Relaxed structures: Pm-3n Cr3Si(110) on Im-3 CoSb3(110)

2 cells of Cr3Si(110) on 1 of CoSb3(110), with [1-1-1] along [1-1-1]; the film is strained by +1.0% and +1.0% in the plane and −0.4% along its normal. The learned potential PET-MAD placed the film on the substrate, for up to three pairs of terminations. DFT then relaxed up to 6 Å on each side of the interface, with the rest of the substrate held and the rest of the film rigid, and the same atoms of each slab alone.

The interface (16 Co, 48 Cr, 48 Sb and 16 Si atoms), relaxed in r2SCAN+rVV10:
128
Lattice="7.811 0 0 -2.6037 7.3643 0 0 0 50.4" pbc="T T F"
Co 3.855 0.066 6.596
Sb 2.55 1.949 7.318
Sb 4.385 4.216 7.374
Sb 0.074 5.483 7.378
Sb 5.278 0.052 8.499
Sb 6.793 2.501 8.491
Sb -1.632 6.685 9.394
Co 1.281 1.845 9.485
Sb 1.728 4.322 9.539
Co 3.938 5.501 9.501
Sb 3.483 1.268 10.557
Sb 5.135 3.628 10.614
Sb 0.049 5.488 11.577
Sb 0.03 1.807 11.667
Sb 3.524 6.73 11.686
Co 3.905 0 12.701
Co -1.302 3.682 12.701
Sb 1.694 0.64 13.715
Sb 5.169 5.554 13.715
Sb 5.169 1.868 13.815
Sb 0.039 3.74 14.828
Sb 1.694 6.081 14.828
Sb 3.513 3.039 15.842
Sb 6.902 0.643 15.937
Co 1.302 1.841 15.89
Co 3.905 5.523 15.89
Sb -1.694 4.965 16.951
Sb -0.039 7.306 16.951
Sb 5.246 1.814 17.964
Sb 0.91 3.042 18.064
Sb 2.642 5.493 18.064
Co 3.905 0 19.078
Co -1.302 3.682 19.078
Sb 2.565 1.872 20.092
Sb 4.298 4.322 20.092
Sb -0.039 5.551 20.192
Sb 5.246 0.058 21.206
Sb 6.902 2.399 21.206
Sb -1.694 6.721 22.22
Co 1.302 1.841 22.267
Sb 1.694 4.325 22.314
Co 3.905 5.523 22.267
Sb 3.513 1.283 23.328
Sb 5.169 3.624 23.328
Sb 0.039 5.496 24.342
Sb 0.039 1.811 24.442
Sb 3.513 6.724 24.442
Co 3.905 0 25.456
Co -1.302 3.682 25.456
Sb 1.682 0.625 26.45
Sb 5.072 1.943 26.545
Sb 5.197 5.581 26.472
Sb 1.745 6.052 27.548
Sb 0.082 3.691 27.606
Sb 3.398 3.187 28.521
Sb 6.837 0.789 28.582
Co 1.318 1.809 28.576
Co 3.928 5.653 28.628
Sb 0.08 7.309 29.62
Sb -1.699 5.181 29.779
Co -0.785 2.897 30.021
Sb 4.949 2.016 31.002
Sb 3.425 5.715 31.117
Sb 1.198 2.126 31.15
Cr 3.212 0.426 32.216
Cr 5.826 4.275 32.24
Cr -2.041 6.936 32.201
Cr 3.093 3.409 32.321
Cr 5.733 0.192 33.05
Cr 6.969 1.936 32.987
Cr 0.517 3.892 33.081
Cr 1.734 5.611 33.138
Cr 1.85 1.46 33.691
Cr 4.398 2.45 33.736
Cr 4.45 5.179 33.705
Cr -0.808 6.119 33.652
Si 7.681 0.128 34.53
Si 3.746 0.15 34.577
Si 2.463 3.794 34.59
Si 6.356 3.81 34.559
Cr 0.511 2.418 35.319
Cr 3.122 6.109 35.335
Cr 5.718 1.507 35.356
Cr 0.5 5.194 35.366
Cr 1.793 0.124 36.115
Cr 3.112 1.975 36.124
Cr 4.407 3.81 36.115
Cr 5.714 5.661 36.109
Cr 7.004 0.6 36.9
Cr -0.786 3.339 36.893
Cr 1.784 4.282 36.909
Cr 1.82 7.026 36.898
Si 1.155 1.97 37.702
Si 5.062 1.971 37.702
Si -0.146 5.653 37.702
Si 3.759 5.652 37.702
Cr 3.106 0.592 38.487
Cr 3.11 3.35 38.486
Cr 5.71 4.274 38.487
Cr -2.098 7.032 38.486
Cr 5.712 0.13 39.26
Cr 7.014 1.971 39.261
Cr 0.504 3.812 39.26
Cr 1.807 5.654 39.261
Cr 1.813 1.506 40.06
Cr 4.401 2.437 40.057
Cr 4.417 5.188 40.06
Cr -0.807 6.119 40.057
Si 3.761 0.13 40.831
Si 7.662 0.133 40.831
Si 2.455 3.815 40.831
Si 6.364 3.812 40.831
Cr 5.757 1.48 41.616
Cr 0.455 2.467 41.618
Cr 0.55 5.162 41.616
Cr 3.059 6.149 41.618
Cr 1.806 0.133 42.38
Cr 3.107 1.972 42.379
Cr 4.41 3.815 42.38
Cr 5.71 5.654 42.379
Cr 7.048 0.566 43.204
Cr -0.83 3.381 43.202
Cr 1.841 4.248 43.204
Cr 1.774 7.063 43.202
Si 1.136 1.986 43.872
Si 5.084 1.96 43.871
Si -0.123 5.642 43.871
Si 3.74 5.668 43.872

The strained slab of Pm-3n Cr3Si(110) alone (48 Cr and 16 Si atoms), relaxed in r2SCAN+rVV10:
64
Lattice="7.811 0 0 -2.6037 7.3643 0 0 0 25.6" pbc="T T F"
Cr 3.163 0.572 6.985
Cr 3.074 3.405 6.981
Cr 5.76 4.244 6.985
Cr -2.137 7.093 6.98
Cr 5.756 0.214 7.793
Cr 6.966 1.929 7.793
Cr 0.549 3.897 7.791
Cr 1.756 5.61 7.792
Cr 1.855 1.495 8.31
Cr 4.374 2.477 8.293
Cr 4.455 5.179 8.315
Cr -0.836 6.159 8.291
Si 7.688 0.134 9.296
Si 3.757 0.15 9.278
Si 2.479 3.816 9.295
Si 6.361 3.833 9.277
Cr 5.695 1.542 10.047
Cr 0.527 2.435 10.021
Cr 0.487 5.225 10.045
Cr 3.132 6.117 10.02
Cr 1.816 0.146 10.819
Cr 3.114 1.982 10.818
Cr 4.42 3.829 10.82
Cr 5.717 5.664 10.818
Cr 6.996 0.621 11.599
Cr -0.77 3.352 11.589
Cr 1.789 4.304 11.599
Cr 1.833 7.035 11.589
Si 1.159 1.986 12.4
Si 5.066 1.987 12.399
Si -0.141 5.669 12.399
Si 3.763 5.669 12.4
Cr 3.111 0.608 13.184
Cr 3.114 3.367 13.183
Cr 5.714 4.291 13.184
Cr -2.093 7.049 13.183
Cr 5.716 0.146 13.957
Cr 7.019 1.988 13.959
Cr 0.509 3.828 13.957
Cr 1.811 5.67 13.959
Cr 1.818 1.523 14.757
Cr 4.405 2.454 14.754
Cr 4.421 5.205 14.757
Cr -0.802 6.136 14.754
Si 3.765 0.146 15.528
Si 7.666 0.149 15.528
Si 2.459 3.832 15.528
Si 6.369 3.829 15.528
Cr 5.762 1.496 16.314
Cr 0.46 2.484 16.316
Cr 0.554 5.178 16.314
Cr 3.063 6.166 16.316
Cr 1.811 0.149 17.078
Cr 3.111 1.989 17.076
Cr 4.414 3.831 17.078
Cr 5.714 5.671 17.076
Cr 7.052 0.583 17.901
Cr -0.826 3.397 17.9
Cr 1.845 4.265 17.901
Cr 1.778 7.079 17.9
Si 1.141 2.003 18.57
Si 5.088 1.976 18.568
Si -0.119 5.659 18.568
Si 3.744 5.685 18.57

The interface (16 Co, 48 Cr, 48 Sb and 16 Si atoms), relaxed in r2SCAN+rVV10:
128
Lattice="7.811 0 0 -2.6037 7.3643 0 0 0 50.4" pbc="T T F"
Co 3.841 5.29 6.567
Sb 1.929 3.842 6.708
Sb 3.52 1.29 7.405
Sb 5.198 3.575 7.499
Sb 0 1.815 8.438
Sb 3.469 6.766 8.437
Sb 0.364 5.242 8.627
Co 1.286 7.354 9.547
Co -1.289 3.678 9.594
Sb 1.655 0.65 10.503
Sb 5.154 5.577 10.522
Sb 5.184 1.85 10.64
Sb 0.037 3.739 11.702
Sb 1.691 6.09 11.692
Co 1.302 1.841 12.724
Sb 3.513 3.039 12.677
Co 3.905 5.523 12.724
Sb 6.902 0.643 12.772
Sb -1.694 4.965 13.785
Sb -0.039 7.306 13.785
Sb 5.246 1.814 14.799
Sb 0.91 3.042 14.899
Sb 2.642 5.493 14.899
Co 3.905 0 15.913
Co -1.302 3.682 15.913
Sb 2.565 1.872 16.927
Sb 4.298 4.322 16.927
Sb -0.039 5.551 17.027
Sb 5.246 0.058 18.041
Sb 6.902 2.399 18.041
Co 1.302 1.841 19.102
Sb 1.694 4.325 19.149
Co 3.905 5.523 19.102
Sb -1.694 6.721 19.055
Sb 3.513 1.283 20.163
Sb 5.169 3.624 20.163
Sb 0.039 5.496 21.177
Sb 0.039 1.811 21.277
Sb 3.513 6.724 21.277
Co 3.905 0 22.291
Co -1.302 3.682 22.291
Sb 1.694 0.64 23.305
Sb 5.169 5.554 23.305
Sb 5.169 1.868 23.405
Sb 0.039 3.74 24.419
Sb 1.694 6.081 24.419
Sb 3.513 3.039 25.432
Sb 6.902 0.643 25.527
Co 1.302 1.841 25.48
Co 3.905 5.523 25.48
Sb -1.678 4.961 26.466
Sb -0.02 7.342 26.495
Sb 5.282 1.821 27.56
Sb 2.57 5.499 27.632
Sb 0.837 2.972 27.811
Co 3.907 0.027 28.62
Co 6.462 3.766 28.613
Sb -0.473 5.916 29.432
Sb 4.253 4.458 29.626
Sb 2.997 1.992 29.887
Co 0.616 2.173 30.305
Sb -2.493 7.257 31.095
Sb -1.187 3.46 31.207
Sb 1.776 6.981 31.153
Cr -0.367 5.766 32.217
Cr 2.081 1.413 32.286
Cr 4.576 2.128 32.282
Cr 4.505 4.967 32.268
Cr -0.494 1.679 33.071
Cr 0.837 3.558 33.085
Cr 3.457 7.234 33.139
Cr 2.094 5.312 33.163
Cr 3.377 0.334 33.737
Cr 3.397 3.078 33.711
Cr 5.947 4.03 33.733
Cr -1.762 6.742 33.719
Si 1.458 1.682 34.606
Si 5.349 1.711 34.584
Si 0.125 5.381 34.596
Si 4.086 5.373 34.629
Cr 7.321 0.313 35.382
Cr -0.513 3.086 35.362
Cr 2.101 4.001 35.395
Cr 2.089 6.77 35.372
Cr 3.411 1.698 36.152
Cr 4.703 3.524 36.157
Cr -1.795 5.386 36.16
Cr -0.498 7.21 36.15
Cr 6.026 1.228 36.937
Cr 0.787 2.161 36.933
Cr 0.816 4.903 36.935
Cr 3.394 5.847 36.941
Si -1.149 3.536 37.739
Si 2.755 3.536 37.74
Si -2.452 7.218 37.74
Si 1.454 7.218 37.739
Cr 2.106 1.234 38.523
Cr 4.706 2.158 38.524
Cr 4.71 4.916 38.523
Cr -0.501 5.84 38.524
Cr -0.499 1.695 39.297
Cr 0.803 3.537 39.298
Cr 2.104 5.378 39.297
Cr 3.407 7.219 39.298
Cr 3.397 0.321 40.094
Cr 3.413 3.072 40.097
Cr 6.001 4.003 40.094
Cr -1.794 6.754 40.097
Si 1.451 1.699 40.868
Si 5.361 1.696 40.868
Si 0.153 5.378 40.868
Si 4.055 5.381 40.868
Cr 7.263 0.351 41.655
Cr -0.454 3.046 41.653
Cr 2.055 4.033 41.655
Cr 2.15 6.728 41.653
Cr 3.406 1.698 42.417
Cr 4.707 3.538 42.416
Cr -1.801 5.38 42.417
Cr -0.501 7.22 42.416
Cr 5.977 1.264 43.239
Cr 0.837 2.132 43.241
Cr 0.77 4.946 43.239
Cr 3.44 5.814 43.241
Si -1.127 3.526 43.908
Si 2.736 3.552 43.91
Si -2.471 7.234 43.91
Si 1.477 7.208 43.908

The interface (16 Co, 48 Cr, 48 Sb and 16 Si atoms), relaxed in r2SCAN+rVV10:
128
Lattice="7.811 0 0 -2.6037 7.3643 0 0 0 51.2" pbc="T T F"
Co 3.855 0.066 6.714
Sb 2.55 1.949 7.436
Sb 4.385 4.216 7.492
Sb 0.074 5.483 7.497
Sb 5.278 0.052 8.618
Sb 6.793 2.501 8.61
Sb -1.632 6.685 9.513
Co 1.281 1.845 9.603
Co 3.938 5.501 9.62
Sb 1.728 4.322 9.657
Sb 3.483 1.268 10.676
Sb 5.135 3.628 10.733
Sb 0.049 5.488 11.696
Sb 0.03 1.807 11.785
Sb 3.524 6.73 11.805
Co 3.905 0 12.819
Co -1.302 3.682 12.819
Sb 1.694 0.64 13.833
Sb 5.169 5.554 13.833
Sb 5.169 1.868 13.933
Sb 0.039 3.74 14.947
Sb 1.694 6.081 14.947
Co 1.302 1.841 16.008
Sb 3.513 3.039 15.961
Co 3.905 5.523 16.008
Sb 6.902 0.643 16.055
Sb -1.694 4.965 17.069
Sb -0.039 7.306 17.069
Sb 5.246 1.814 18.083
Sb 0.91 3.042 18.183
Sb 2.642 5.493 18.183
Co 3.905 0 19.197
Co -1.302 3.682 19.197
Sb 2.565 1.872 20.211
Sb 4.298 4.322 20.211
Sb -0.039 5.551 20.311
Sb 5.246 0.058 21.325
Sb 6.902 2.399 21.325
Sb -1.694 6.721 22.338
Co 1.302 1.841 22.386
Sb 1.694 4.325 22.433
Co 3.905 5.523 22.386
Sb 3.513 1.283 23.447
Sb 5.169 3.624 23.447
Sb 0.039 5.496 24.461
Sb 0.039 1.811 24.561
Sb 3.513 6.724 24.561
Co 3.905 0 25.575
Co -1.302 3.682 25.575
Sb 1.701 0.611 26.587
Sb 5.118 1.908 26.641
Sb 5.18 5.555 26.6
Sb 0.048 3.767 27.716
Sb 1.693 6.08 27.711
Sb 6.924 0.636 28.638
Sb 3.408 3.14 28.614
Co 1.299 1.812 28.729
Co 3.91 5.566 28.802
Sb -1.718 5.004 30.029
Sb 2.591 0.015 30.138
Sb 5.222 1.938 30.495
Sb 0.716 2.568 30.998
Sb 2.7 5.953 31.151
Co 6.567 3.501 31.985
Si 2.893 3.421 32.218
Si -2.47 7.163 32.188
Cr 2.127 1.118 32.781
Cr 4.72 4.906 32.787
Cr -0.465 5.789 32.78
Cr 4.754 2.002 32.951
Cr -0.533 1.636 33.629
Cr 0.785 3.521 33.642
Cr 2.081 5.299 33.679
Cr 3.422 7.177 33.681
Cr 3.416 0.253 34.296
Cr 6.002 3.944 34.33
Cr -1.713 6.651 34.376
Cr 3.44 2.971 34.451
Si 1.453 1.624 35.145
Si 5.376 1.634 35.234
Si 0.149 5.316 35.181
Si 4.08 5.308 35.164
Cr 7.322 0.248 35.981
Cr -0.484 3.018 35.965
Cr 2.105 3.933 36.005
Cr 2.109 6.686 35.964
Cr -0.489 7.158 36.745
Cr 3.403 1.629 36.755
Cr 4.711 3.478 36.762
Cr -1.798 5.314 36.753
Cr 6.03 1.162 37.542
Cr 0.801 2.099 37.523
Cr 0.815 4.846 37.537
Cr 3.398 5.781 37.521
Si -1.143 3.47 38.337
Si 2.763 3.471 38.337
Si -2.445 7.153 38.337
Si 1.461 7.152 38.337
Cr 2.115 1.168 39.122
Cr 4.714 2.09 39.12
Cr 4.718 4.85 39.122
Cr -0.493 5.772 39.12
Cr -0.496 1.627 39.902
Cr 0.811 3.476 39.901
Cr 2.107 5.309 39.902
Cr 3.415 7.158 39.901
Cr 3.396 0.262 40.658
Cr 3.405 3.016 40.715
Cr 6 3.944 40.658
Cr -1.802 6.698 40.715
Si 1.449 1.639 41.428
Si 5.374 1.626 41.44
Si 0.167 5.308 41.44
Si 4.052 5.321 41.428
Cr -0.437 2.971 42.289
Cr 2.166 6.653 42.289
Cr 7.29 0.272 42.406
Cr 2.082 3.954 42.406
Cr 3.39 1.566 42.96
Cr 4.763 3.515 42.964
Cr -1.817 5.248 42.96
Cr -0.444 7.197 42.964
Cr 0.766 2.107 43.704
Cr 3.369 5.789 43.704
Cr 5.838 1.292 43.79
Cr 0.631 4.974 43.79
Si -1.155 3.476 44.575
Si 1.449 7.158 44.575

The strained slab of Pm-3n Cr3Si(110) alone (48 Cr and 16 Si atoms), relaxed in r2SCAN+rVV10:
64
Lattice="7.811 0 0 -2.6037 7.3643 0 0 0 25.6" pbc="T T F"
Si 2.878 3.393 6.562
Si -2.329 7.075 6.562
Cr 2.044 1.221 7.321
Cr 4.648 4.903 7.321
Cr 4.819 2.02 7.362
Cr -0.387 5.703 7.362
Cr -0.415 1.501 8.148
Cr 0.961 3.446 8.148
Cr 2.189 5.183 8.148
Cr 3.564 7.128 8.148
Cr 3.473 0.212 8.667
Cr 6.076 3.894 8.667
Cr 3.575 2.901 8.838
Cr -1.632 6.583 8.838
Si 1.564 1.561 9.672
Si 5.457 1.57 9.669
Si 4.168 5.243 9.672
Si 0.249 5.252 9.669
Cr -0.408 2.955 10.412
Cr 2.196 6.637 10.412
Cr 7.421 0.181 10.463
Cr 2.214 3.863 10.463
Cr 3.507 1.565 11.216
Cr 4.812 3.41 11.216
Cr -1.7 5.247 11.216
Cr -0.395 7.092 11.216
Cr 6.122 1.099 11.999
Cr 0.872 2.05 11.991
Cr 0.915 4.781 11.999
Cr 3.476 5.733 11.991
Si -1.052 3.409 12.797
Si 2.854 3.411 12.796
Si -2.353 7.093 12.796
Si 1.552 7.091 12.797
Cr 2.206 1.107 13.582
Cr 4.806 2.03 13.58
Cr 4.81 4.79 13.582
Cr -0.402 5.712 13.58
Cr -0.405 1.567 14.362
Cr 0.903 3.416 14.361
Cr 2.199 5.249 14.362
Cr 3.507 7.098 14.361
Cr 3.487 0.202 15.118
Cr 6.091 3.884 15.118
Cr 3.497 2.956 15.175
Cr -1.711 6.638 15.175
Si 1.54 1.579 15.888
Si 5.466 1.566 15.9
Si 0.258 5.248 15.9
Si 4.144 5.261 15.888
Cr -0.346 2.91 16.749
Cr 2.258 6.593 16.749
Cr 7.381 0.212 16.866
Cr 2.174 3.894 16.866
Cr 3.482 1.506 17.419
Cr 4.855 3.454 17.424
Cr -1.726 5.188 17.419
Cr -0.352 7.137 17.424
Cr 5.93 1.232 18.25
Cr 0.857 2.046 18.164
Cr 0.722 4.914 18.25
Cr 3.461 5.729 18.164
Si -1.064 3.416 19.035
Si 1.54 7.098 19.035
